Relaxed structures from a DFT study of interstitial Ni at the threading mixed (a+c) dislocation in GaN (P63mc)

They can include metastable forms and reference structures, such as a clean host or a free molecule. Learned potentials proposed many of the starting structures, and made any amorphous part.

The defect in the dipole's cell (Ga336N336Ni, charge +2, net moment 2 μB), relaxed in r2SCAN:
673
Lattice="19.2073 -19.3712 2.4399 18.9034 19.3712 -3.2153 0 0 10.3674" pbc="T T T"
N 13.738 12.056 -2.038
N 21.722 9.219 -1.775
N 16.98 11.985 -1.815
N 23.353 12 -1.792
N 20.191 11.983 -1.736
N 15.506 14.826 -1.717
N 18.759 14.763 -1.619
N 21.945 14.765 -1.621
Ga 28.034 7.473 -1.532
Ga 13.696 10.136 -1.496
Ga 15.305 7.274 -1.357
Ga 26.454 10.178 -1.386
N 20.643 17.538 -1.411
N 17.462 17.566 -1.406
Ga 26.608 4.735 -1.158
Ga 24.911 7.438 -1.219
Ga 16.915 10.103 -1.238
Ga 23.31 10.166 -1.182
Ga 15.378 12.927 -1.236
Ga 24.952 12.926 -1.187
Ga 18.555 7.344 -1.131
Ga 21.758 7.395 -1.091
Ga 20.131 10.131 -1.134
Ga 18.605 12.893 -1.09
Ga 21.797 12.91 -1.076
Ga 23.494 4.666 -0.962
Ga 17.198 15.694 -0.953
Ga 20.326 4.616 -0.923
Ga 20.393 15.675 -0.913
Ga 28.576 2.099 -0.817
Ga 22.276 1.88 -0.66
Ga 25.42 1.949 -0.739
Ga 19.102 18.452 -0.689
Ga 35.349 0.962 -0.617
Ga 32.224 1.214 -0.601
Ga 19.125 1.827 -0.64
N 32.561 4.77 -0.412
N 7.085 4.648 -0.27
Ga 12.849 0.54 -0.131
Ga 34.166 3.768 -0.128
N 10.361 4.579 -0.097
Ga 9.886 0.846 0.034
Ga 6.739 0.918 0.046
N 8.869 7.405 -0.043
Ga 3.577 0.925 0.061
N 10.538 10.225 0.149
N 29.546 4.821 0.236
N 31.311 -4.391 0.297
Ga 16.785 -3.797 0.298
Ga 29.466 -3.619 0.299
Ga 5.448 3.7 0.27
Ga 8.658 3.667 0.342
N 12.125 7.321 0.252
N 13.733 4.399 0.423
N 27.978 7.488 0.406
Ga 7.212 6.472 0.465
N 13.747 10.142 0.475
Ga 11.932 3.571 0.569
N 15.339 7.266 0.615
N 26.409 10.196 0.557
N 12.206 -4.765 0.71
Ga 31.18 4.109 0.683
Ga 10.431 6.409 0.663
N 24.89 7.431 0.726
N 16.934 10.109 0.727
N 15.412 12.95 0.735
Ga 15.399 -6.584 0.814
Ga 31.306 -6.308 0.837
N 26.585 4.71 0.782
N 18.57 7.326 0.831
N 20.126 10.135 0.822
N 23.285 10.175 0.767
N 24.905 12.956 0.76
N 17.124 4.499 0.925
Ga 29.604 6.637 0.855
N 21.758 7.383 0.862
Ga 12.091 9.188 0.916
N 18.6 12.914 0.869
N 21.768 12.934 0.877
N 33.471 -1.684 1.033
N 20.352 4.585 1.035
N 23.503 4.643 0.987
Ga 13.681 6.277 1.044
Ga 28.022 9.294 1.04
N 17.207 15.729 1.005
N 20.362 15.71 1.041
N 28.637 2.035 1.122
N 7.559 -7.377 1.224
Ga 13.847 -4.054 1.169
N 25.447 1.923 1.215
Ga 15.309 9.138 1.231
Ga 13.777 11.965 1.168
Ga 12.281 -6.575 1.317
N 9.232 -4.658 1.257
Ga 33.142 -3.559 1.331
N 30.283 -0.494 1.32
N 35.356 1.016 1.343
N 32.245 1.32 1.324
N 16.001 1.642 1.342
N 19.153 1.784 1.318
N 22.306 1.848 1.296
Ga 26.499 6.556 1.288
Ga 24.886 9.263 1.329
N 19.063 18.495 1.264
Ga 28.18 3.866 1.371
Ga 16.963 6.386 1.415
Ga 18.533 9.187 1.425
Ga 16.986 11.955 1.404
Ga 23.359 11.998 1.443
Ga 10.698 -9.227 1.479
N 6.173 -4.599 1.495
N 27.21 -0.737 1.462
Ga 20.194 6.451 1.546
Ga 23.367 6.498 1.503
Ga 21.729 9.23 1.457
Ga 20.189 11.972 1.491
Ga 15.597 14.775 1.492
N 11.203 -1.978 1.555
N 21.046 -0.955 1.633
N 24.178 -0.897 1.583
Ga 15.585 3.513 1.576
Ga 25.109 3.775 1.648
Ga 18.771 14.738 1.604
Ga 21.939 14.75 1.609
N 8.065 -1.841 1.682
N 14.755 -1.363 1.69
N 17.884 -1.053 1.704
Ga 18.798 3.653 1.734
Ga 21.98 3.712 1.748
Ga 9.172 -6.494 1.767
Ga 10.836 -3.816 1.839
N 4.907 -1.824 1.767
Ga 35.149 -0.867 1.771
N 12.829 0.574 1.798
N 34.139 3.852 1.805
Ga 17.468 17.536 1.821
Ga 20.63 17.517 1.817
N 22.971 -3.699 1.906
N 26.079 -3.634 1.897
Ga 32.09 -0.598 1.858
Ga 27.089 1.127 1.93
N 19.847 -3.746 1.995
N 3.6 0.949 2.015
N 6.762 0.948 2
N 9.899 0.891 1.985
Ga 23.929 0.979 2.005
Ga 30.373 1.535 1.989
N 23.07 -14.722 2.127
Ga 7.779 -3.699 2.131
Ga 28.86 -1.445 2.09
Ga 17.654 0.834 2.089
Ga 20.78 0.92 2.054
Ga 33.858 2.001 2.133
N 19.897 -14.724 2.189
N 21.616 -6.487 2.17
N 24.81 -6.45 2.158
N 16.76 -3.881 2.234
N 29.136 -3.402 2.189
Ga 14.649 0.579 2.24
N 5.473 3.728 2.228
N 21.629 -11.981 2.265
N 24.829 -11.968 2.257
N 20.091 -9.251 2.344
N 23.269 -9.225 2.253
N 26.486 -9.203 2.328
N 28.042 -6.429 2.31
Ga 4.651 -3.683 2.262
Ga 22.661 -1.827 2.346
Ga 25.791 -1.747 2.308
N 8.689 3.707 2.304
N 16.771 -14.671 2.371
N 18.47 -11.976 2.417
N 18.47 -6.54 2.352
Ga 19.524 -1.88 2.416
Ga 12.876 -1.396 2.397
Ga 9.711 -0.996 2.383
N 7.238 6.498 2.425
Ga 19.619 -18.452 2.538
Ga 16.377 -2.035 2.517
Ga 3.363 -0.917 2.502
Ga 6.532 -0.923 2.456
N 11.965 3.603 2.528
N 31.057 3.757 2.495
N 16.937 -9.26 2.599
Ga 24.563 -4.577 2.636
Ga 27.63 -4.571 2.608
N 10.466 6.435 2.629
Ga 21.478 -15.682 2.728
N 15.334 -11.941 2.728
Ga 21.448 -4.623 2.665
Ga 11.565 1.703 2.718
Ga 8.389 1.823 2.732
Ga 2.054 1.85 2.742
Ga 5.22 1.857 2.719
Ga 18.338 -15.68 2.835
Ga 23.224 -7.374 2.828
N 15.341 -6.56 2.752
N 31.404 -6.311 2.84
Ga 18.37 -4.685 2.837
Ga 32.677 4.688 2.832
N 29.547 6.561 2.789
Ga 20.062 -12.92 2.934
Ga 23.222 -12.907 2.854
Ga 21.693 -10.155 2.929
Ga 24.868 -10.131 2.914
Ga 20.081 -7.414 2.932
Ga 26.42 -7.349 2.907
N 12.127 9.196 2.888
N 13.79 -9.238 2.989
N 13.727 -3.774 2.988
Ga 7.103 4.619 2.951
N 13.738 6.293 3.022
N 27.975 9.258 2.979
Ga 18.55 -10.167 3.102
Ga 28.088 -10.112 3.059
Ga 10.362 4.531 3.115
N 13.792 11.994 3.135
Ga 16.937 -12.892 3.16
N 12.206 -11.889 3.171
Ga 16.966 -7.441 3.215
Ga 29.694 -7.269 3.209
N 26.451 6.503 3.231
Ga 8.853 7.381 3.173
N 15.339 9.141 3.2
N 12.219 -6.522 3.256
Ga 15.313 -4.721 3.312
N 33.236 -3.547 3.302
N 28.095 3.76 3.311
N 24.861 9.242 3.274
Ga 15.415 -10.141 3.425
N 10.642 -9.199 3.419
N 16.99 6.369 3.38
N 18.548 9.183 3.385
N 21.725 9.218 3.409
Ga 10.494 10.187 3.353
N 17.005 11.967 3.368
N 20.202 11.977 3.447
N 23.357 11.999 3.392
N 15.536 3.519 3.519
Ga 29.683 4.775 3.46
N 20.187 6.426 3.502
N 23.339 6.463 3.453
Ga 12.083 7.285 3.461
N 15.63 14.799 3.457
Ga 13.831 -12.796 3.564
N 25.055 3.72 3.593
Ga 28.038 7.472 3.648
N 18.799 14.755 3.563
N 21.959 14.763 3.562
Ga 13.842 -7.44 3.651
N 9.112 -6.455 3.709
N 35.128 -0.826 3.724
N 18.765 3.621 3.692
N 21.94 3.667 3.702
Ga 13.758 4.407 3.655
Ga 13.718 10.101 3.701
Ga 12.271 -10.095 3.846
Ga 31.79 -4.667 3.753
N 10.74 -3.732 3.773
N 32.101 -0.6 3.786
Ga 15.311 7.262 3.83
Ga 26.456 10.178 3.797
N 20.656 17.538 3.773
N 17.494 17.56 3.78
N 27.046 1.079 3.894
N 30.306 1.36 3.937
Ga 16.926 10.092 3.949
Ga 12.353 -4.72 3.957
N 28.798 -1.411 4.001
N 17.612 0.791 4.038
N 20.738 0.869 4.007
N 23.887 0.925 3.963
Ga 26.612 4.739 4.023
Ga 24.913 7.439 3.964
Ga 23.311 10.165 4.002
Ga 15.413 12.907 3.951
Ga 24.954 12.925 3.996
Ga 10.715 -7.406 4.111
N 7.712 -3.65 4.076
N 33.833 2.076 4.091
Ga 17.082 4.546 4.141
Ga 18.558 7.34 4.054
Ga 21.759 7.395 4.093
Ga 20.135 10.128 4.051
Ga 18.62 12.887 4.095
Ga 21.803 12.909 4.108
N 4.6 -3.643 4.212
Ga 29.183 -3.254 4.224
N 14.613 0.55 4.173
Ga 23.493 4.671 4.224
Ga 17.256 15.685 4.245
N 22.63 -1.88 4.301
N 25.78 -1.805 4.27
Ga 33.501 -1.729 4.277
N 12.824 -1.323 4.332
N 9.652 -0.943 4.342
Ga 20.327 4.616 4.261
Ga 20.413 15.673 4.273
N 19.485 -1.936 4.371
N 6.473 -0.875 4.411
Ga 28.605 2.115 4.355
N 19.635 -18.422 4.493
Ga 7.586 -7.374 4.466
Ga 9.264 -4.683 4.501
N 16.38 -2.114 4.466
N 3.312 -0.875 4.455
Ga 19.126 1.828 4.545
Ga 22.276 1.884 4.525
Ga 25.414 1.975 4.45
Ga 19.118 18.452 4.497
N 21.423 -4.661 4.617
N 24.604 -4.6 4.599
N 27.794 -4.516 4.607
Ga 30.324 -0.525 4.569
Ga 35.35 0.965 4.564
Ga 32.194 1.248 4.553
Ga 15.979 1.715 4.566
N 21.496 -15.658 4.681
Ga 6.171 -4.614 4.732
N 11.503 1.79 4.675
N 2.002 1.891 4.695
N 5.174 1.898 4.673
N 8.35 1.874 4.688
N 18.341 -15.648 4.784
N 23.236 -12.885 4.808
N 23.222 -7.381 4.783
N 18.303 -4.742 4.782
Ga 11.151 -2.067 4.789
Ga 24.161 -0.857 4.813
Ga 27.23 -0.669 4.757
N 32.603 4.817 4.763
N 20.056 -12.903 4.883
N 21.686 -10.148 4.88
N 24.889 -10.11 4.872
N 20.044 -7.431 4.879
N 26.47 -7.315 4.869
Ga 8.036 -1.875 4.909
Ga 14.729 -1.282 4.929
Ga 17.866 -0.991 4.927
Ga 21.026 -0.915 4.863
N 7.085 4.648 4.913
N 18.518 -10.165 5.046
N 28.119 -10.1 5.025
Ga 4.885 -1.846 4.996
N 16.909 -12.869 5.102
Ga 22.971 -3.662 5.145
Ga 12.849 0.54 5.053
Ga 34.177 3.779 5.052
N 10.361 4.578 5.087
N 8.867 7.401 5.14
N 16.901 -7.472 5.157
N 29.752 -7.257 5.183
N 15.199 -4.812 5.248
Ga 19.842 -3.705 5.231
Ga 26.152 -3.592 5.161
Ga 9.886 0.846 5.218
Ga 3.579 0.925 5.245
Ga 6.74 0.918 5.229
Ga 18.103 -17.51 5.25
N 10.535 10.202 5.325
Ga 19.956 -14.756 5.423
Ga 23.11 -14.747 5.357
N 15.36 -10.161 5.365
Ga 21.617 -6.459 5.4
Ga 24.797 -6.42 5.377
N 29.527 4.841 5.405
N 12.127 7.316 5.435
N 13.762 -12.845 5.502
Ga 21.662 -11.989 5.498
Ga 24.841 -11.972 5.483
Ga 23.276 -9.211 5.484
Ga 28.045 -6.326 5.538
Ga 16.785 -3.796 5.482
Ga 5.449 3.7 5.454
Ga 8.658 3.666 5.525
Ga 16.86 -14.71 5.614
Ga 20.119 -9.239 5.581
Ga 26.48 -9.181 5.551
N 13.769 -7.476 5.59
Ga 18.493 -6.509 5.592
N 31.747 -4.562 5.642
N 13.734 4.398 5.607
Ga 7.212 6.471 5.649
N 27.971 7.495 5.589
Ga 18.527 -11.988 5.657
N 13.748 10.143 5.67
N 26.407 10.198 5.741
N 12.208 -10.129 5.784
Ga 16.987 -9.265 5.84
Ga 11.933 3.57 5.753
Ga 31.193 4.225 5.807
Ga 10.431 6.408 5.846
N 15.34 7.265 5.801
N 12.206 -4.765 5.894
N 24.891 7.428 5.91
N 16.935 10.107 5.912
N 15.406 12.942 5.915
N 24.904 12.957 5.944
Ga 15.405 -11.969 5.966
N 10.65 -7.428 6.049
Ga 15.4 -6.583 5.997
N 26.589 4.702 5.966
Ga 29.596 6.652 6.035
N 18.573 7.325 6.016
N 21.761 7.38 6.046
N 20.127 10.134 6.007
N 23.285 10.174 5.951
Ga 31.368 -6.441 6.1
N 17.127 4.498 6.11
Ga 12.094 9.184 6.098
N 18.597 12.912 6.053
N 21.766 12.933 6.061
Ga 13.85 -9.261 6.232
Ni 30.582 -3.236 6.173
N 33.544 -1.691 6.232
N 20.358 4.582 6.22
N 23.515 4.633 6.174
Ga 13.682 6.276 6.228
Ga 28.019 9.299 6.223
N 17.176 15.717 6.202
N 20.352 15.708 6.228
N 30.452 -1.289 6.346
N 28.717 2.017 6.319
Ga 12.278 -11.918 6.414
N 7.561 -7.377 6.407
N 9.234 -4.658 6.44
Ga 13.847 -4.054 6.353
N 25.497 1.895 6.409
Ga 15.305 9.144 6.416
Ga 13.75 11.997 6.357
N 19.055 18.492 6.45
Ga 12.282 -6.574 6.5
N 35.354 1.01 6.522
N 32.157 1.234 6.511
N 16.006 1.641 6.526
N 19.162 1.782 6.503
N 22.326 1.841 6.482
Ga 28.182 3.858 6.545
Ga 26.499 6.552 6.472
Ga 24.885 9.261 6.512
Ga 33.344 -3.581 6.585
Ga 16.964 6.387 6.6
Ga 18.532 9.188 6.609
Ga 21.73 9.228 6.641
Ga 16.976 11.958 6.586
Ga 23.357 11.998 6.627
Ga 10.698 -9.226 6.661
N 6.178 -4.6 6.678
N 11.205 -1.978 6.739
N 27.363 -0.813 6.708
Ga 20.195 6.449 6.73
Ga 23.37 6.492 6.688
Ga 20.186 11.972 6.675
Ga 15.528 14.766 6.687
N 21.07 -0.958 6.818
N 24.228 -0.91 6.766
Ga 15.588 3.512 6.76
Ga 25.122 3.757 6.835
Ga 18.752 14.737 6.79
Ga 21.932 14.75 6.794
N 8.067 -1.841 6.866
N 14.76 -1.362 6.875
N 17.895 -1.054 6.888
Ga 18.803 3.652 6.918
Ga 21.987 3.707 6.932
Ga 9.173 -6.494 6.95
Ga 10.837 -3.815 7.022
N 4.912 -1.824 6.951
Ga 35.184 -0.87 6.961
N 12.832 0.575 6.982
N 34.119 3.818 6.985
Ga 17.454 17.53 7.004
Ga 20.624 17.516 7.002
N 23.036 -3.7 7.099
N 26.291 -3.661 7.133
Ga 32.092 -0.655 7.058
Ga 27.165 1.094 7.124
N 18.047 -17.462 7.204
N 19.872 -3.745 7.18
N 3.601 0.949 7.199
N 6.764 0.948 7.183
N 9.901 0.891 7.169
Ga 20.793 0.917 7.238
Ga 23.958 0.969 7.19
N 23.072 -14.72 7.311
N 24.824 -6.45 7.333
Ga 7.781 -3.699 7.314
Ga 17.66 0.833 7.273
Ga 30.488 1.925 7.293
Ga 33.839 1.958 7.302
N 19.901 -14.722 7.373
N 21.632 -11.978 7.448
N 24.831 -11.963 7.44
N 23.274 -9.219 7.437
N 21.626 -6.483 7.352
N 16.771 -3.879 7.417
Ga 4.658 -3.684 7.446
Ga 14.652 0.579 7.424
N 5.473 3.727 7.412
N 20.096 -9.246 7.528
N 26.495 -9.194 7.511
N 18.477 -6.536 7.535
N 28.077 -6.401 7.513
Ga 22.694 -1.829 7.532
Ga 25.848 -1.774 7.49
Ga 28.956 -1.63 7.461
N 8.69 3.707 7.488
N 16.784 -14.663 7.558
N 18.476 -11.971 7.601
Ga 19.54 -1.88 7.6
Ga 12.879 -1.396 7.581
Ga 9.713 -0.996 7.567
Ga 6.535 -0.922 7.64
N 31.046 3.798 7.623
N 7.236 6.495 7.609
Ga 19.621 -18.45 7.721
N 29.754 -3.782 7.702
Ga 16.384 -2.034 7.7
Ga 3.37 -0.917 7.686
N 11.966 3.604 7.712
N 16.944 -9.252 7.782
Ga 21.485 -4.619 7.846
Ga 24.669 -4.576 7.81
N 10.466 6.435 7.813
Ga 21.481 -15.681 7.911
N 15.35 -11.923 7.908
N 15.344 -6.557 7.935
Ga 11.567 1.703 7.901
Ga 8.391 1.823 7.915
Ga 2.054 1.85 7.926
Ga 5.221 1.857 7.903
Ga 18.344 -15.678 8.019
Ga 23.225 -12.905 8.037
Ga 23.236 -7.365 8.012
N 31.398 -6.372 8.044
Ga 18.385 -4.681 8.02
Ga 27.956 -4.537 8.012
Ga 32.694 4.676 8.03
N 29.545 6.559 7.972
Ga 20.066 -12.918 8.118
Ga 21.698 -10.151 8.112
Ga 24.874 -10.124 8.095
Ga 20.088 -7.408 8.115
Ga 26.437 -7.329 8.07
Ga 7.103 4.618 8.135
N 12.123 9.196 8.072
Ga 28.087 -10.118 8.244
N 13.793 -9.233 8.172
N 13.73 -3.773 8.171
N 13.737 6.295 8.206
N 27.974 9.258 8.163
Ga 16.944 -12.886 8.344
Ga 18.554 -10.162 8.285
Ga 10.363 4.531 8.299
N 12.21 -11.884 8.358
Ga 16.971 -7.435 8.398
Ga 29.701 -7.302 8.392
N 12.22 -6.52 8.439
N 26.45 6.499 8.415
Ga 8.852 7.378 8.356
N 15.323 9.162 8.386
Ga 15.318 -4.718 8.494
N 33.182 -3.573 8.516
N 28.096 3.751 8.489
N 24.859 9.241 8.458
Ga 10.496 10.183 8.542
Ga 15.423 -10.129 8.609
N 10.641 -9.197 8.603
N 16.985 6.376 8.564
N 23.339 6.459 8.636
Ga 12.083 7.287 8.645
N 18.54 9.19 8.569
Ga 13.852 -12.761 8.749
Ga 31.454 -4.503 8.719
N 15.535 3.521 8.702
Ga 29.662 4.794 8.675
N 20.185 6.428 8.686
Ga 13.844 -7.435 8.834
N 25.06 3.703 8.778
Ga 13.758 4.409 8.838
N 9.111 -6.454 8.893
N 35.113 -0.831 8.913
N 18.763 3.622 8.876
N 21.94 3.663 8.884
Ga 12.271 -10.088 9.029
N 10.74 -3.732 8.957
N 32.07 -0.608 8.981
Ga 12.355 -4.719 9.14
N 23.886 0.912 9.143
N 27.06 1.023 9.065
N 30.296 1.374 9.109
N 17.611 0.79 9.221
N 20.737 0.866 9.19
N 33.833 2.064 9.249
Ga 10.715 -7.403 9.294
N 7.71 -3.649 9.26
Ga 17.08 4.55 9.323
N 4.596 -3.643 9.396
N 25.775 -1.834 9.433
Ga 33.476 -1.755 9.44
N 28.902 -1.72 9.38
N 14.613 0.55 9.356
N 22.633 -1.886 9.483
N 12.823 -1.323 9.516
N 9.651 -0.943 9.526
Ga 7.585 -7.372 9.65
N 16.38 -2.115 9.649
N 19.484 -1.938 9.553
N 3.309 -0.876 9.64
N 6.471 -0.875 9.595
N 19.635 -18.421 9.677
Ga 9.263 -4.682 9.685
Ga 15.979 1.715 9.749
N 21.422 -4.666 9.796
N 24.61 -4.62 9.762
Ga 30.293 -0.514 9.778
N 21.493 -15.658 9.865
Ga 6.169 -4.613 9.916
Ga 27.266 -0.748 9.907
N 11.502 1.79 9.859
N 2.001 1.889 9.879
N 5.174 1.898 9.857
N 8.349 1.874 9.871
N 18.336 -15.651 9.968
N 23.232 -12.888 9.991
N 23.215 -7.385 9.967
N 26.439 -7.348 10.035
N 18.302 -4.745 9.964
N 27.887 -4.55 9.979
Ga 11.15 -2.067 9.973
Ga 21.026 -0.918 10.045
Ga 24.167 -0.867 9.998
N 20.052 -12.905 10.067
N 21.682 -10.152 10.063
N 24.88 -10.121 10.053
N 20.04 -7.434 10.063
Ga 8.035 -1.875 10.093
Ga 14.728 -1.283 10.112
Ga 17.866 -0.992 10.11
N 18.513 -10.171 10.23
N 28.116 -10.106 10.211
Ga 4.882 -1.846 10.18
N 16.899 -12.881 10.286
N 16.898 -7.475 10.341
Ga 22.975 -3.671 10.317
Ga 26.147 -3.605 10.319
Ga 18.101 -17.511 10.435
N 29.732 -7.288 10.366
N 15.197 -4.813 10.43
Ga 19.842 -3.708 10.412
Ga 23.107 -14.749 10.54
N 15.356 -10.168 10.55
Ga 19.952 -14.757 10.608
Ga 21.613 -6.462 10.584
Ga 24.789 -6.429 10.562
N 13.756 -12.862 10.688
Ga 21.658 -11.991 10.681
Ga 24.837 -11.979 10.666
Ga 23.271 -9.216 10.665
Ga 26.468 -9.201 10.731
Ga 28.012 -6.428 10.72
Ga 16.848 -14.727 10.795
Ga 18.521 -11.995 10.84
Ga 20.115 -9.242 10.764
N 13.767 -7.477 10.773
Ga 18.49 -6.511 10.777
N 12.207 -10.132 10.967
Ga 16.984 -9.269 11.025
Ga 15.401 -11.976 11.156
N 10.649 -7.429 11.233
Ga 13.848 -9.263 11.417
Ga 12.277 -11.919 11.601
N 18.045 -17.465 12.388
